Relaxed structures: Fm-3m Li2S(110) on I-42d CuInSe2(110)

2 cells of Li2S(110) on 1 of CuInSe2(110), with [1-12] along [1-11]; the film is strained by +2.6% and +2.2% in the plane and −0.9% along its normal. The learned potential PET-MAD placed the film on the substrate, for up to three pairs of terminations. DFT then relaxed up to 6 Å on each side of the interface, with the rest of the substrate held and the rest of the film rigid, and the same atoms of each slab alone.

The interface (11 Cu, 11 In, 36 Li, 18 S and 22 Se atoms), relaxed in r2SCAN+rVV10:
98
Lattice="7.1032 0 0 -2.3901 6.689 0 0 0 51.84" pbc="T T F"
Se 2.552 0.927 6.671
Se 4.715 4.078 6.838
In -1.908 6.515 7.543
Cu 2.667 3.074 7.56
Cu 3.309 0.126 8.78
Se 1.193 4.343 8.884
In 5.916 3.265 8.985
Se 5.732 0.689 9.116
Se 2.285 0.762 10.884
In 2.359 3.377 11.007
Cu 4.705 6.684 10.991
Se 4.801 4.273 11.142
Se 5.988 0.937 12.932
In 3.552 0 13.056
Cu -1.195 3.345 13.056
Se 1.099 4.08 13.179
Se 4.65 4.08 14.978
In 0 0 15.101
Cu 2.357 3.345 15.101
Se 2.436 0.937 15.225
Se 1.241 4.282 17.023
Cu 3.552 0 17.147
In -1.195 3.345 17.147
Se 5.845 0.735 17.271
Se 2.294 0.735 19.069
Cu 0 0 19.193
In 2.357 3.345 19.193
Se 4.793 4.282 19.316
Se 5.988 0.937 21.115
In 3.552 0 21.238
Cu -1.195 3.345 21.238
Se 1.099 4.08 21.362
Se 4.631 4.09 23.13
In 7.088 0.011 23.301
Cu 2.35 3.335 23.277
Se 2.424 0.938 23.399
In -1.161 3.317 25.229
Se 1.232 4.33 25.162
Cu 3.535 0.053 25.34
Se 5.836 0.737 25.485
In 2.384 3.225 27.199
Se 2.308 0.673 27.317
Se 4.778 4.285 27.369
Cu 7.054 0.073 27.491
Li 1.378 6.593 29.237
Li -1.044 3.127 29.289
S 1.384 3.998 29.42
S 6.093 0.681 29.499
Li 1.269 1.453 29.509
Li 3.67 4.987 29.578
S 2.567 0.647 31.398
Li 4.91 1.498 31.405
Li 2.587 3.126 31.4
S 4.926 4.005 31.393
Li 0.148 4.869 31.384
Li -2.18 6.519 31.441
S 6.109 0.659 33.401
Li 1.367 1.498 33.383
Li -0.992 3.161 33.378
S 1.366 4.001 33.365
Li 3.721 4.843 33.38
Li 1.363 6.504 33.38
S 2.559 0.657 35.37
Li 4.922 1.495 35.37
Li 2.554 3.163 35.37
S 4.915 4.002 35.37
Li 0.175 4.839 35.37
Li -2.193 6.508 35.37
S 6.11 0.657 37.353
Li 1.37 1.495 37.354
Li -0.998 3.163 37.353
S 1.364 4.002 37.353
Li 3.727 4.839 37.354
Li 1.359 6.508 37.353
S 2.559 0.657 39.337
Li 4.922 1.495 39.337
Li 2.554 3.163 39.336
S 4.915 4.002 39.337
Li 0.175 4.839 39.337
Li -2.193 6.508 39.336
S 6.111 0.657 41.289
Li 1.365 1.499 41.312
Li -0.99 3.158 41.309
S 1.364 4.002 41.289
Li 3.722 4.844 41.312
Li 1.366 6.503 41.309
S 2.56 0.658 43.329
Li 4.929 1.49 43.277
Li 2.543 3.171 43.279
S 4.916 4.003 43.329
Li 0.182 4.834 43.277
Li -2.204 6.516 43.279
S 6.112 0.659 45.216
Li 1.233 1.595 45.157
Li -0.853 3.064 45.151
S 1.365 4.003 45.216
Li 3.589 4.939 45.157
Li 1.503 6.409 45.151

The strained slab of Fm-3m Li2S(110) alone (36 Li and 18 S atoms), relaxed in r2SCAN+rVV10:
54
Lattice="7.1032 0 0 -2.3901 6.689 0 0 0 28.8" pbc="T T F"
S 6.104 0.657 6.538
S 1.362 4.004 6.538
Li 1.227 1.593 6.599
Li -0.862 3.064 6.605
Li 3.585 4.937 6.6
Li 1.494 6.409 6.603
S 2.553 0.656 8.425
S 4.909 4 8.426
Li 4.921 1.488 8.476
Li 2.541 3.167 8.475
Li 0.176 4.834 8.475
Li -2.205 6.512 8.475
Li 1.357 1.497 10.442
Li -1 3.158 10.444
Li 3.714 4.84 10.441
Li 1.358 6.502 10.445
S 6.104 0.655 10.465
S 1.357 4 10.465
S 2.551 0.655 12.416
Li 4.914 1.493 12.416
Li 2.546 3.161 12.416
S 4.908 4 12.416
Li 0.168 4.837 12.416
Li -2.2 6.506 12.416
S 6.103 0.655 14.399
Li 1.363 1.493 14.399
Li -1.005 3.161 14.399
S 1.356 4 14.399
Li 3.719 4.837 14.399
Li 1.351 6.506 14.399
S 2.551 0.655 16.382
Li 4.914 1.493 16.383
Li 2.546 3.161 16.382
S 4.908 4 16.382
Li 0.168 4.837 16.383
Li -2.2 6.506 16.382
S 6.103 0.655 18.335
S 1.357 4 18.335
Li 1.358 1.497 18.358
Li -0.998 3.156 18.355
Li 3.714 4.842 18.358
Li 1.359 6.501 18.355
Li 4.921 1.488 20.323
Li 2.535 3.169 20.324
Li 0.174 4.832 20.323
Li -2.211 6.513 20.324
S 2.552 0.656 20.375
S 4.909 4.001 20.375
Li 1.225 1.593 22.202
Li -0.861 3.062 22.196
Li 3.582 4.937 22.202
Li 1.496 6.406 22.196
S 6.104 0.657 22.262
S 1.358 4.001 22.262
